Relaxed structures from a DFT study of Mo(HCl)NCl3 adsorbed on Mo/N-terminated β-Mo2N(001)

They can include metastable forms and reference structures, such as a clean host or a free molecule. Learned potentials proposed many of the starting structures, and made any amorphous part.

A slab (Cl4HMo73N37), relaxed in rev-vdW-DF2 with the first 72 atoms held:
115
Lattice="12.0037 0 0 -3.0009 9.0027 0 0 0 27.5" pbc="T T F"
Mo 1.511 1.5 6
Mo 7.512 1.5 6
Mo -1.49 4.501 6
Mo 4.511 4.501 6
Mo 1.51 7.502 6
Mo 7.512 7.502 6
N 0.01 0 6.094
N 6.012 0 6.094
N 3.011 3.001 6.094
N 9.013 3.001 6.094
N 0.01 6.002 6.094
N 6.012 6.002 6.094
Mo 4.511 1.5 6.189
Mo 10.513 1.5 6.189
Mo 1.511 4.501 6.189
Mo 7.512 4.501 6.189
Mo -1.49 7.502 6.189
Mo 4.511 7.502 6.189
Mo 3.011 0 7.997
Mo 9.013 0 7.997
Mo 0.01 3.001 7.997
Mo 6.012 3.001 7.997
Mo 3.011 6.002 7.997
Mo 9.013 6.002 7.997
N 1.511 1.5 8.091
N 7.512 1.5 8.091
N -1.49 4.501 8.091
N 4.511 4.501 8.091
N 1.51 7.502 8.091
N 7.512 7.502 8.091
Mo 0.01 0 8.185
Mo 6.012 0 8.185
Mo 3.011 3.001 8.185
Mo 9.013 3.001 8.185
Mo 0.01 6.002 8.185
Mo 6.012 6.002 8.185
Mo 4.511 1.5 9.993
Mo 10.513 1.5 9.993
Mo 1.511 4.501 9.993
Mo 7.512 4.501 9.993
Mo -1.49 7.502 9.993
Mo 4.511 7.502 9.993
N 3.011 0 10.088
N 9.013 0 10.088
N 0.01 3.001 10.088
N 6.012 3.001 10.088
N 3.011 6.002 10.088
N 9.013 6.002 10.088
Mo 1.511 1.5 10.182
Mo 7.512 1.5 10.182
Mo -1.49 4.501 10.182
Mo 4.511 4.501 10.182
Mo 1.51 7.502 10.182
Mo 7.512 7.502 10.182
Mo 0.01 0 11.99
Mo 6.012 0 11.99
Mo 3.011 3.001 11.99
Mo 9.013 3.001 11.99
Mo 0.01 6.002 11.99
Mo 6.012 6.002 11.99
N 4.511 1.5 12.084
N 10.513 1.5 12.084
N 1.511 4.501 12.084
N 7.512 4.501 12.084
N -1.49 7.502 12.084
N 4.511 7.502 12.084
Mo 3.011 0 12.178
Mo 9.013 0 12.178
Mo 0.01 3.001 12.178
Mo 6.012 3.001 12.178
Mo 3.011 6.002 12.178
Mo 9.013 6.002 12.178
N 3.004 3.003 14.037
N -0.004 6.014 14.048
N 3.014 8.994 14.038
N 0.005 0.002 14.053
Mo 1.508 1.526 14.112
Mo 7.488 1.492 14.142
N 9.011 3 14.057
Mo 4.508 4.472 14.141
N 6.025 5.987 14.053
Mo 1.534 7.505 14.115
Mo 4.517 1.505 14.239
Mo -1.5 4.51 14.162
Mo 7.521 7.5 14.163
Mo 10.517 1.508 14.267
Mo 1.514 4.528 14.254
Mo 7.535 4.514 14.259
Mo -1.526 7.478 14.254
Mo 4.512 7.476 14.256
Mo 9.027 0.005 15.968
Mo 0.001 3.001 15.968
Mo -0.002 5.971 16.037
Mo 3.012 6.002 15.963
Mo 6.025 6.037 16.042
Mo 9.018 6.009 15.968
Mo 8.978 8.987 16.047
Mo 3.036 0.033 16.105
Mo 5.97 0.058 16.118
Mo 3.077 2.968 16.117
Mo 5.997 2.977 16.094
Mo 9.053 3.015 16.051
N 1.447 1.53 16.21
N 7.581 1.492 16.231
N 4.524 4.553 16.237
N 1.522 7.451 16.219
N -1.501 4.519 16.359
N 7.522 7.492 16.361
N 3.104 0.104 18.111
Mo 4.427 1.417 18.203
Cl 2.813 3.246 18.512
Cl 6.232 3.208 18.507
Cl 3.246 8.799 18.512
H -0.384 8.621 18.875
Cl 4.285 1.278 20.581

A slab (Cl4HMo73N37), relaxed in rev-vdW-DF2 with the first 72 atoms held:
115
Lattice="12.0037 0 0 -3.0009 9.0027 0 0 0 27.5" pbc="T T F"
Mo 1.511 1.5 6
Mo 7.512 1.5 6
Mo -1.49 4.501 6
Mo 4.511 4.501 6
Mo 1.51 7.502 6
Mo 7.512 7.502 6
N 0.01 0 6.094
N 6.012 0 6.094
N 3.011 3.001 6.094
N 9.013 3.001 6.094
N 0.01 6.002 6.094
N 6.012 6.002 6.094
Mo 4.511 1.5 6.189
Mo 10.513 1.5 6.189
Mo 1.511 4.501 6.189
Mo 7.512 4.501 6.189
Mo -1.49 7.502 6.189
Mo 4.511 7.502 6.189
Mo 3.011 0 7.997
Mo 9.013 0 7.997
Mo 0.01 3.001 7.997
Mo 6.012 3.001 7.997
Mo 3.011 6.002 7.997
Mo 9.013 6.002 7.997
N 1.511 1.5 8.091
N 7.512 1.5 8.091
N -1.49 4.501 8.091
N 4.511 4.501 8.091
N 1.51 7.502 8.091
N 7.512 7.502 8.091
Mo 0.01 0 8.185
Mo 6.012 0 8.185
Mo 3.011 3.001 8.185
Mo 9.013 3.001 8.185
Mo 0.01 6.002 8.185
Mo 6.012 6.002 8.185
Mo 4.511 1.5 9.993
Mo 10.513 1.5 9.993
Mo 1.511 4.501 9.993
Mo 7.512 4.501 9.993
Mo -1.49 7.502 9.993
Mo 4.511 7.502 9.993
N 3.011 0 10.088
N 9.013 0 10.088
N 0.01 3.001 10.088
N 6.012 3.001 10.088
N 3.011 6.002 10.088
N 9.013 6.002 10.088
Mo 1.511 1.5 10.182
Mo 7.512 1.5 10.182
Mo -1.49 4.501 10.182
Mo 4.511 4.501 10.182
Mo 1.51 7.502 10.182
Mo 7.512 7.502 10.182
Mo 0.01 0 11.99
Mo 6.012 0 11.99
Mo 3.011 3.001 11.99
Mo 9.013 3.001 11.99
Mo 0.01 6.002 11.99
Mo 6.012 6.002 11.99
N 4.511 1.5 12.084
N 10.513 1.5 12.084
N 1.511 4.501 12.084
N 7.512 4.501 12.084
N -1.49 7.502 12.084
N 4.511 7.502 12.084
Mo 3.011 0 12.178
Mo 9.013 0 12.178
Mo 0.01 3.001 12.178
Mo 6.012 3.001 12.178
Mo 3.011 6.002 12.178
Mo 9.013 6.002 12.178
N 3.004 3.009 14.044
N 9.016 3.001 14.049
N -0.005 6.013 14.046
N 6.023 5.993 14.05
N 3.01 9.002 14.033
N 0.008 0.002 14.053
Mo 1.529 1.514 14.134
Mo 7.496 1.487 14.124
Mo 4.505 4.476 14.138
Mo 1.52 7.526 14.136
Mo -1.495 4.501 14.161
Mo 7.517 7.5 14.161
Mo 4.516 1.496 14.25
Mo 10.517 1.507 14.261
Mo 1.504 4.517 14.256
Mo 7.54 4.526 14.25
Mo -1.522 7.483 14.252
Mo 4.504 7.49 14.259
Mo 9.019 0.005 15.966
Mo -0.002 3 15.972
Mo 9.047 3.017 16.044
Mo 0.002 5.974 16.035
Mo 3.009 6.006 15.962
Mo 6.006 6.048 16.039
Mo 9.008 6.005 15.962
Mo 8.967 8.995 16.047
Mo 3.022 0.032 16.067
Mo 3.061 2.965 16.136
Mo 5.993 2.98 16.063
Mo 5.948 0.05 16.187
N 1.445 1.516 16.221
N 7.573 1.494 16.222
N 4.513 4.556 16.229
N 1.498 7.453 16.242
N -1.501 4.518 16.354
N 7.515 7.492 16.358
N 5.894 0.11 18.195
Mo 4.581 1.442 18.225
Cl 2.788 3.247 18.537
Cl 6.205 3.247 18.468
Cl -0.246 8.846 18.474
H 3.335 8.657 19.002
Cl 4.7 1.327 20.607

A slab (Cl4HMo73N37), relaxed in rev-vdW-DF2 with the first 72 atoms held:
115
Lattice="12.0037 0 0 -3.0009 9.0027 0 0 0 27.5" pbc="T T F"
Mo 1.511 1.5 6
Mo 7.512 1.5 6
Mo -1.49 4.501 6
Mo 4.511 4.501 6
Mo 1.51 7.502 6
Mo 7.512 7.502 6
N 0.01 0 6.094
N 6.012 0 6.094
N 3.011 3.001 6.094
N 9.013 3.001 6.094
N 0.01 6.002 6.094
N 6.012 6.002 6.094
Mo 4.511 1.5 6.189
Mo 10.513 1.5 6.189
Mo 1.511 4.501 6.189
Mo 7.512 4.501 6.189
Mo -1.49 7.502 6.189
Mo 4.511 7.502 6.189
Mo 3.011 0 7.997
Mo 9.013 0 7.997
Mo 0.01 3.001 7.997
Mo 6.012 3.001 7.997
Mo 3.011 6.002 7.997
Mo 9.013 6.002 7.997
N 1.511 1.5 8.091
N 7.512 1.5 8.091
N -1.49 4.501 8.091
N 4.511 4.501 8.091
N 1.51 7.502 8.091
N 7.512 7.502 8.091
Mo 0.01 0 8.185
Mo 6.012 0 8.185
Mo 3.011 3.001 8.185
Mo 9.013 3.001 8.185
Mo 0.01 6.002 8.185
Mo 6.012 6.002 8.185
Mo 4.511 1.5 9.993
Mo 10.513 1.5 9.993
Mo 1.511 4.501 9.993
Mo 7.512 4.501 9.993
Mo -1.49 7.502 9.993
Mo 4.511 7.502 9.993
N 3.011 0 10.088
N 9.013 0 10.088
N 0.01 3.001 10.088
N 6.012 3.001 10.088
N 3.011 6.002 10.088
N 9.013 6.002 10.088
Mo 1.511 1.5 10.182
Mo 7.512 1.5 10.182
Mo -1.49 4.501 10.182
Mo 4.511 4.501 10.182
Mo 1.51 7.502 10.182
Mo 7.512 7.502 10.182
Mo 0.01 0 11.99
Mo 6.012 0 11.99
Mo 3.011 3.001 11.99
Mo 9.013 3.001 11.99
Mo 0.01 6.002 11.99
Mo 6.012 6.002 11.99
N 4.511 1.5 12.084
N 10.513 1.5 12.084
N 1.511 4.501 12.084
N 7.512 4.501 12.084
N -1.49 7.502 12.084
N 4.511 7.502 12.084
Mo 3.011 0 12.178
Mo 9.013 0 12.178
Mo 0.01 3.001 12.178
Mo 6.012 3.001 12.178
Mo 3.011 6.002 12.178
Mo 9.013 6.002 12.178
Mo 4.518 4.475 13.931
N 6.003 0.008 14.048
N 3 3.002 14.046
N 0.009 6.001 14.04
N 9.016 2.992 14.055
N 5.986 5.986 14.116
Mo 1.505 7.523 14.081
N -2.999 9.002 14.071
Mo 1.521 1.531 14.189
Mo 7.493 1.476 14.177
Mo 10.591 1.573 14.235
Mo 1.437 4.444 14.225
Mo -1.461 4.474 14.157
Mo 4.521 7.534 14.227
Mo 7.489 7.475 14.178
Mo 4.518 1.516 14.28
Mo 7.489 4.5 14.254
Mo -1.487 7.512 14.259
Mo 3.007 0.003 15.977
Mo -0.015 2.984 15.992
Mo 8.985 3.025 16.04
Mo 6.031 3.059 15.951
N 4.538 4.464 15.978
Mo -0.049 6.009 16.032
Mo 9.065 5.985 15.966
Mo 0.039 0.019 16.058
Mo 2.923 3.015 16.078
Mo 3.046 5.995 16.108
Mo 3.028 8.958 16.124
Mo 6.007 8.99 16.055
Mo 6.014 6.184 16.167
N 1.434 7.502 16.18
N 7.511 1.527 16.31
N 7.692 7.497 16.306
N 1.489 1.502 16.37
N -1.481 4.463 16.355
N 5.349 7.936 17.53
Cl 2.437 4.415 18.183
Mo 4.124 6.787 18.195
Cl 5.929 5.077 18.473
Cl 2.681 8.745 18.629
Cl 3.772 6.475 20.912
H 3.123 7.599 21.009

A slab (Cl4HMo73N37), relaxed in rev-vdW-DF2 with the first 72 atoms held:
115
Lattice="12.0037 0 0 -3.0009 9.0027 0 0 0 27.5" pbc="T T F"
Mo 1.511 1.5 6
Mo 7.512 1.5 6
Mo -1.49 4.501 6
Mo 4.511 4.501 6
Mo 1.51 7.502 6
Mo 7.512 7.502 6
N 0.01 0 6.094
N 6.012 0 6.094
N 3.011 3.001 6.094
N 9.013 3.001 6.094
N 0.01 6.002 6.094
N 6.012 6.002 6.094
Mo 4.511 1.5 6.189
Mo 10.513 1.5 6.189
Mo 1.511 4.501 6.189
Mo 7.512 4.501 6.189
Mo -1.49 7.502 6.189
Mo 4.511 7.502 6.189
Mo 3.011 0 7.997
Mo 9.013 0 7.997
Mo 0.01 3.001 7.997
Mo 6.012 3.001 7.997
Mo 3.011 6.002 7.997
Mo 9.013 6.002 7.997
N 1.511 1.5 8.091
N 7.512 1.5 8.091
N -1.49 4.501 8.091
N 4.511 4.501 8.091
N 1.51 7.502 8.091
N 7.512 7.502 8.091
Mo 0.01 0 8.185
Mo 6.012 0 8.185
Mo 3.011 3.001 8.185
Mo 9.013 3.001 8.185
Mo 0.01 6.002 8.185
Mo 6.012 6.002 8.185
Mo 4.511 1.5 9.993
Mo 10.513 1.5 9.993
Mo 1.511 4.501 9.993
Mo 7.512 4.501 9.993
Mo -1.49 7.502 9.993
Mo 4.511 7.502 9.993
N 3.011 0 10.088
N 9.013 0 10.088
N 0.01 3.001 10.088
N 6.012 3.001 10.088
N 3.011 6.002 10.088
N 9.013 6.002 10.088
Mo 1.511 1.5 10.182
Mo 7.512 1.5 10.182
Mo -1.49 4.501 10.182
Mo 4.511 4.501 10.182
Mo 1.51 7.502 10.182
Mo 7.512 7.502 10.182
Mo 0.01 0 11.99
Mo 6.012 0 11.99
Mo 3.011 3.001 11.99
Mo 9.013 3.001 11.99
Mo 0.01 6.002 11.99
Mo 6.012 6.002 11.99
N 4.511 1.5 12.084
N 10.513 1.5 12.084
N 1.511 4.501 12.084
N 7.512 4.501 12.084
N -1.49 7.502 12.084
N 4.511 7.502 12.084
Mo 3.011 0 12.178
Mo 9.013 0 12.178
Mo 0.01 3.001 12.178
Mo 6.012 3.001 12.178
Mo 3.011 6.002 12.178
Mo 9.013 6.002 12.178
N 3.005 3.01 14.043
N -0.001 6.011 14.048
N 6.021 5.993 14.05
N 3.011 9 14.026
N 0.011 0.002 14.054
Mo 1.533 1.51 14.143
Mo 7.49 1.488 14.137
N 9.013 3 14.051
Mo 4.507 4.476 14.145
Mo 1.52 7.53 14.146
Mo -1.492 4.499 14.159
Mo 7.541 4.526 14.248
Mo -1.521 7.482 14.249
Mo 7.517 7.499 14.159
Mo 4.512 1.499 14.263
Mo 10.514 1.505 14.262
Mo 1.507 4.519 14.264
Mo 4.503 7.49 14.261
Mo 9.03 0.003 15.97
Mo -0.008 3.002 15.974
Mo 9.044 3.017 16.045
Mo -0.004 5.977 16.037
Mo 3.007 6.001 15.97
Mo 6.01 6.043 16.039
Mo 9.009 6.003 15.964
Mo 8.971 8.996 16.047
Mo 3.032 0.039 16.087
Mo 3.044 2.979 16.13
Mo 5.985 2.97 16.081
Mo 5.956 0.046 16.166
N 1.447 1.518 16.232
N 7.578 1.488 16.236
N 4.515 4.553 16.24
N 1.5 7.449 16.254
N -1.502 4.517 16.356
N 7.519 7.49 16.359
N 5.862 0.144 18.221
Mo 4.642 1.379 18.188
Cl 6.187 3.238 18.511
Cl -0.239 8.864 18.517
Cl 2.726 3.31 18.577
H 3.576 2.485 20.777
Cl 4.468 1.568 21.03

A slab (Cl4HMo73N37), relaxed in rev-vdW-DF2 with the first 72 atoms held:
115
Lattice="12.0037 0 0 -3.0009 9.0027 0 0 0 27.5" pbc="T T F"
Mo 1.511 1.5 6
Mo 7.512 1.5 6
Mo -1.49 4.501 6
Mo 4.511 4.501 6
Mo 1.51 7.502 6
Mo 7.512 7.502 6
N 0.01 0 6.094
N 6.012 0 6.094
N 3.011 3.001 6.094
N 9.013 3.001 6.094
N 0.01 6.002 6.094
N 6.012 6.002 6.094
Mo 4.511 1.5 6.189
Mo 10.513 1.5 6.189
Mo 1.511 4.501 6.189
Mo 7.512 4.501 6.189
Mo -1.49 7.502 6.189
Mo 4.511 7.502 6.189
Mo 3.011 0 7.997
Mo 9.013 0 7.997
Mo 0.01 3.001 7.997
Mo 6.012 3.001 7.997
Mo 3.011 6.002 7.997
Mo 9.013 6.002 7.997
N 1.511 1.5 8.091
N 7.512 1.5 8.091
N -1.49 4.501 8.091
N 4.511 4.501 8.091
N 1.51 7.502 8.091
N 7.512 7.502 8.091
Mo 0.01 0 8.185
Mo 6.012 0 8.185
Mo 3.011 3.001 8.185
Mo 9.013 3.001 8.185
Mo 0.01 6.002 8.185
Mo 6.012 6.002 8.185
Mo 4.511 1.5 9.993
Mo 10.513 1.5 9.993
Mo 1.511 4.501 9.993
Mo 7.512 4.501 9.993
Mo -1.49 7.502 9.993
Mo 4.511 7.502 9.993
N 3.011 0 10.088
N 9.013 0 10.088
N 0.01 3.001 10.088
N 6.012 3.001 10.088
N 3.011 6.002 10.088
N 9.013 6.002 10.088
Mo 1.511 1.5 10.182
Mo 7.512 1.5 10.182
Mo -1.49 4.501 10.182
Mo 4.511 4.501 10.182
Mo 1.51 7.502 10.182
Mo 7.512 7.502 10.182
Mo 0.01 0 11.99
Mo 6.012 0 11.99
Mo 3.011 3.001 11.99
Mo 9.013 3.001 11.99
Mo 0.01 6.002 11.99
Mo 6.012 6.002 11.99
N 4.511 1.5 12.084
N 10.513 1.5 12.084
N 1.511 4.501 12.084
N 7.512 4.501 12.084
N -1.49 7.502 12.084
N 4.511 7.502 12.084
Mo 3.011 0 12.178
Mo 9.013 0 12.178
Mo 0.01 3.001 12.178
Mo 6.012 3.001 12.178
Mo 3.011 6.002 12.178
Mo 9.013 6.002 12.178
N 6.008 0.009 14.038
N 9.026 2.989 14.048
N 6.019 6 14.037
Mo 7.489 1.498 14.115
N 2.998 3.016 14.053
Mo 4.515 4.531 14.141
N 0.011 6.002 14.057
Mo 1.535 7.511 14.141
Mo 7.515 7.477 14.112
N -2.986 9 14.054
Mo 1.502 1.502 14.163
Mo -1.481 4.493 14.162
Mo 4.506 7.497 14.239
Mo 4.511 1.527 14.256
Mo 10.549 1.526 14.255
Mo 1.489 4.488 14.26
Mo 7.508 4.475 14.254
Mo -1.494 7.495 14.266
Mo 0.046 0.016 16.047
Mo 0.005 2.994 15.968
Mo 2.998 2.966 16.042
Mo 6.011 3.001 15.964
Mo 9.025 3.032 16.037
Mo 9.021 6.001 15.968
Mo -0.004 8.997 15.968
Mo -0.03 5.988 16.051
Mo 3.025 6.026 16.093
Mo 5.946 6.035 16.117
Mo 3.054 8.945 16.119
Mo 5.987 8.97 16.105
N 7.501 1.553 16.219
N 4.499 4.45 16.237
N 1.442 7.512 16.231
N 7.577 7.473 16.21
N 1.501 1.511 16.362
N -1.48 4.484 16.36
N 5.92 8.9 18.111
Mo 4.598 7.587 18.203
Cl 5.779 0.205 18.513
Cl 2.795 5.799 18.508
Cl 6.211 5.757 18.512
H 9.41 0.382 18.872
Cl 4.743 7.729 20.581
